Relaxed crystal structures

CaAcSi2 (Pmmn), relaxed in r2SCAN:
{"group": "Pmmn", "origin": 2, "cell": {"a": 4.03, "b": 4.656, "c": 11.272}, "sites": [["Ca", "2a", 0.25, 0.25, 0.1044], ["Ac", "2b", 0.25, 0.75, 0.6136], ["Si", "2a", 0.25, 0.25, 0.8296], ["Si", "2b", 0.25, 0.75, 0.3]]}

CaYSi2 (Pmmn), relaxed in r2SCAN:
{"group": "Pmmn", "origin": 2, "cell": {"a": 3.846, "b": 4.379, "c": 10.73}, "sites": [["Ca", "2a", 0.25, 0.25, 0.1111], ["Y", "2b", 0.25, 0.75, 0.6073], ["Si", "2a", 0.25, 0.25, 0.8125], ["Si", "2b", 0.25, 0.75, 0.3307]]}

CaYSi2 (Pmma), relaxed in r2SCAN:
{"group": "Pmma", "cell": {"a": 3.856, "b": 4.382, "c": 21.396}, "sites": [["Ca", "2f", 0.25, 0.5, 0.9288], ["Ca", "2e", 0.25, 0, 0.1828], ["Y", "2e", 0.25, 0, 0.6771], ["Y", "2f", 0.25, 0.5, 0.4311], ["Si", "2e", 0.25, 0, 0.0341], ["Si", "2f", 0.25, 0.5, 0.7795], ["Si", "2f", 0.25, 0.5, 0.2927], ["Si", "2e", 0.25, 0, 0.5375]]}

CaYSi2 (Pmn21), relaxed in r2SCAN:
{"group": "Pmn2_1", "cell": {"a": 3.839, "b": 8.191, "c": 5.742}, "sites": [["Y", "2a", 0, 0.9292, 0.117], ["Ca", "2a", 0, 0.4308, 0.395], ["Si", "2a", 0, 0.7946, 0.6345], ["Si", "2a", 0, 0.2781, 0.8902]]}
